Relaxed crystal structures

Nb2Te2Se (C2/m), relaxed in r2SCAN:
{"group": "C2/m", "cell": {"a": 15.157, "b": 3.532, "c": 10.437, "beta": 122.2}, "sites": [["Nb", "4i", 0.1695, 0, 0.373], ["Nb", "4i", 0.2546, 0, 0.128], ["Te", "4i", 0.0896, 0, 0.8313], ["Te", "4i", 0.3739, 0, 0.4611], ["Se", "4i", 0.3679, 0, 0.8414]]}

InGaTeSe (P-6m2), relaxed in r2SCAN:
{"group": "P-6m2", "cell": {"a": 4.07, "c": 17.475}, "sites": [["Ga", "2g", 0, 0, 0.0697], ["In", "2h", "1/3", "2/3", 0.4199], ["Te", "2i", "2/3", "1/3", 0.1419], ["Se", "2g", 0, 0, 0.3486]]}

Ba2GeTe2Se2 (P21/m), relaxed in r2SCAN:
{"group": "P2_1/m", "cell": {"a": 7.522, "b": 7.266, "c": 9.368, "beta": 108.23}, "sites": [["Ba", "2e", 0.2188, 0.25, 0.0542], ["Ba", "2e", 0.2289, 0.25, 0.5564], ["Ge", "2e", 0.7848, 0.25, 0.1989], ["Te", "2e", 0.6045, 0.25, 0.3925], ["Te", "2e", 0.6146, 0.25, 0.9138], ["Se", "4f", 0.0071, 0.0025, 0.7461]]}

Ba2GeTe2Se2 (P21/m), relaxed in r2SCANh:
{"group": "P2_1/m", "cell": {"a": 7.498, "b": 7.263, "c": 9.389, "beta": 108.3}, "sites": [["Ba", "2e", 0.2171, 0.25, 0.0532], ["Ba", "2e", 0.23, 0.25, 0.5569], ["Ge", "2e", 0.7852, 0.25, 0.1996], ["Te", "2e", 0.6031, 0.25, 0.3905], ["Te", "2e", 0.616, 0.25, 0.916], ["Se", "4f", 0.007, 0.0019, 0.7452]]}

Cu2CdSnTe3Se (Cm), relaxed in r2SCAN:
{"group": "Cm", "cell": {"a": 8.694, "b": 8.712, "c": 7.447, "beta": 125.36}, "sites": [["Cu", "4b", 0, 0.2374, 0], ["Cd", "2a", 0.4828, 0, 0.4785], ["Sn", "2a", 0.0053, 0, 0.4834], ["Te", "2a", 0.6104, 0, 0.2029], ["Te", "4b", 0.1377, 0.2485, 0.773], ["Se", "2a", 0.1042, 0, 0.2113]]}

Ag2CdSiTe2Se2 (C2), relaxed in r2SCAN:
{"group": "C2", "cell": {"a": 13.672, "b": 6.081, "c": 6.04, "beta": 114.92}, "sites": [["Ag", "4c", 0.2494, 0, 0.2816], ["Cd", "2a", 0, 0.5164, 0], ["Si", "2b", 0, 0.0399, 0.5], ["Te", "4c", 0.1258, 0.7952, 0.8419], ["Se", "4c", 0.1108, 0.2432, 0.3799]]}

Ag2CdSiTe2Se2 (C2), relaxed in r2SCAN:
{"group": "C2", "cell": {"a": 8.844, "b": 11.701, "c": 6.314, "beta": 135.4}, "sites": [["Ag", "2a", 0, 0, 0], ["Si", "2a", 0, 0.5029, 0], ["Ag", "2b", 0, 0.7282, 0.5], ["Cd", "2b", 0, 0.2375, 0.5], ["Se", "4c", 0.2804, 0.1094, -0.0024], ["Te", "4c", 0.7384, 0.8778, 0.4638]]}

Cu2GeTe2Se (Imm2), relaxed in r2SCAN:
{"group": "Imm2", "cell": {"a": 4.237, "b": 12.414, "c": 5.709}, "sites": [["Cu", "4d", 0, 0.3409, 0], ["Ge", "2a", 0, 0, 0.0129], ["Te", "4d", 0, 0.1707, 0.7454], ["Se", "2b", 0, 0.5, 0.76]]}

Cu2GeTe2Se (Cc), relaxed in r2SCAN:
{"group": "Cc", "cell": {"a": 7.153, "b": 12.409, "c": 7.182, "beta": 109.46}, "sites": [["Cu", "4a", 0.3834, 0.2361, 0.6184], ["Cu", "4a", 0.375, 0.4167, 0.125], ["Ge", "4a", 0.3811, 0.0808, 0.1236], ["Se", "4a", 0.0146, 0.4183, 0.0036], ["Te", "4a", -0.0062, 0.0873, 0.0033], ["Te", "4a", 0.5067, 0.2525, -0.0071]]}

In2TeSe (Pm), relaxed in r2SCAN:
{"group": "Pm", "cell": {"a": 7.241, "b": 4.201, "c": 9.402, "beta": 106.49}, "sites": [["In", "1a", 0.0524, 0, 0.1573], ["In", "1a", 0.9383, 0, 0.8477], ["In", "1b", 0.5399, 0.5, 0.1593], ["In", "1b", 0.4252, 0.5, 0.8487], ["Se", "1a", 0.4288, 0, 0.2917], ["Se", "1a", 0.2176, 0, 0.7152], ["Te", "1b", 0.9389, 0.5, 0.3169], ["Te", "1b", 0.706, 0.5, 0.6894]]}
